Relaxed structures: P-3m1 HfSe2(0001) on R-3m GeSb2Te4(0001)

4 cells of HfSe2(0001) on 3 of GeSb2Te4(0001), with [2-1-10] along [10-10]; the film is strained by −1.8% and −1.8% in the plane and +1.7% along its normal. The learned potential PET-MAD placed the film on the substrate, for up to three pairs of terminations. DFT then relaxed up to 6 Å on each side of the interface, with the rest of the substrate held and the rest of the film rigid, and the same atoms of each slab alone.

The interface (6 Ge, 16 Hf, 12 Sb, 32 Se and 24 Te atoms), relaxed in r2SCAN+rVV10:
90
Lattice="0 7.3783 0 -6.3898 -3.6891 0 0 0 64" pbc="T T F"
Te -6.388 -1.229 7.066
Te -2.128 -1.229 7.066
Te -4.258 2.46 7.066
Sb -6.384 1.232 8.765
Sb -2.124 1.232 8.765
Sb -4.254 4.921 8.765
Te -6.388 -3.687 10.775
Te -4.258 0.002 10.775
Te -2.129 3.691 10.775
Ge -2.13 -1.23 12.432
Ge -4.26 2.459 12.432
Ge 0 2.459 12.432
Te -4.26 -2.459 14.121
Te -2.13 1.23 14.121
Te 0 4.919 14.121
Sb -4.26 0 16.129
Sb 0 0 16.129
Sb -2.13 3.689 16.129
Te -2.13 -1.23 17.829
Te -4.26 2.459 17.829
Te 0 2.459 17.829
Te -4.26 -2.459 20.785
Te -2.13 1.23 20.785
Te 0 4.919 20.785
Sb -4.26 0 22.485
Sb 0 0 22.485
Sb -2.13 3.689 22.485
Te -2.13 -1.23 24.493
Te -4.26 2.459 24.493
Te 0 2.459 24.493
Ge -4.26 -2.459 26.182
Ge -2.13 1.23 26.182
Ge 0 4.919 26.182
Te -4.263 -0.01 27.849
Te -2.121 3.696 27.847
Te -0.009 0.007 27.851
Sb -2.131 -1.226 29.868
Sb -4.258 2.459 29.852
Sb -0.003 2.458 29.868
Te -2.154 1.24 31.563
Te -6.367 1.253 31.55
Te -4.264 4.89 31.552
Se -3.967 -1.331 35.012
Se -0.769 0.497 35.002
Se -3.974 2.345 34.993
Se -0.784 4.184 35.015
Hf -5.036 0.505 36.597
Hf -1.843 2.342 36.594
Hf -5.032 4.192 36.592
Hf -1.838 6.036 36.596
Se -6.101 -1.344 38.174
Se -2.907 0.503 38.179
Se -6.098 2.351 38.178
Se -2.906 4.19 38.176
Se -3.972 -1.341 41.257
Se -0.777 0.504 41.257
Se -3.972 2.349 41.257
Se -0.777 4.193 41.257
Hf -5.037 0.505 42.842
Hf -1.842 2.349 42.842
Hf -5.037 4.194 42.842
Hf -1.842 6.039 42.842
Se -6.104 -1.339 44.427
Se -2.91 0.506 44.427
Se -6.104 2.35 44.427
Se -2.91 4.195 44.427
Se -3.972 -1.341 47.549
Se -0.777 0.504 47.549
Se -3.972 2.349 47.549
Se -0.777 4.193 47.549
Hf -5.037 0.505 49.134
Hf -1.842 2.349 49.134
Hf -5.037 4.194 49.134
Hf -1.842 6.039 49.134
Se -6.104 -1.339 50.719
Se -2.91 0.506 50.719
Se -6.104 2.35 50.719
Se -2.91 4.195 50.719
Se -3.966 -1.333 53.789
Se -0.771 0.511 53.789
Se -3.966 2.356 53.789
Se -0.771 4.2 53.789
Hf -5.032 0.505 55.369
Hf -1.838 2.349 55.369
Hf -5.032 4.194 55.369
Hf -1.838 6.038 55.369
Se -6.096 -1.333 56.95
Se -2.901 0.512 56.95
Se -6.096 2.356 56.95
Se -2.901 4.201 56.95

The strained slab of P-3m1 HfSe2(0001) alone (16 Hf and 32 Se atoms), relaxed in r2SCAN+rVV10:
48
Lattice="0 7.3783 0 -6.3898 -3.6891 0 0 0 35.84" pbc="T T F"
Se -3.978 -1.338 6.954
Se -0.783 0.505 6.954
Se -3.977 2.349 6.952
Se -0.783 4.195 6.954
Hf -5.04 0.498 8.536
Hf -1.844 2.342 8.537
Hf -5.035 4.191 8.534
Hf -1.839 6.034 8.538
Se -6.107 -1.338 10.116
Se -2.912 0.507 10.116
Se -6.107 2.351 10.115
Se -2.913 4.195 10.115
Se -3.973 -1.341 13.194
Se -0.778 0.504 13.194
Se -3.973 2.348 13.194
Se -0.778 4.193 13.194
Hf -5.039 0.505 14.78
Hf -1.844 2.349 14.78
Hf -5.039 4.194 14.78
Hf -1.844 6.038 14.78
Se -6.106 -1.339 16.364
Se -2.911 0.505 16.364
Se -6.106 2.35 16.364
Se -2.911 4.195 16.364
Se -3.973 -1.341 19.487
Se -0.778 0.504 19.487
Se -3.973 2.348 19.487
Se -0.778 4.193 19.487
Hf -5.039 0.505 21.072
Hf -1.844 2.349 21.072
Hf -5.039 4.194 21.072
Hf -1.844 6.038 21.072
Se -6.106 -1.339 22.657
Se -2.911 0.505 22.657
Se -6.106 2.35 22.657
Se -2.911 4.195 22.657
Se -3.968 -1.333 25.727
Se -0.773 0.511 25.727
Se -3.968 2.356 25.727
Se -0.773 4.2 25.727
Hf -5.034 0.504 27.306
Hf -1.839 2.349 27.306
Hf -5.034 4.194 27.306
Hf -1.839 6.038 27.306
Se -6.097 -1.333 28.888
Se -2.902 0.511 28.888
Se -6.097 2.356 28.888
Se -2.902 4.2 28.888
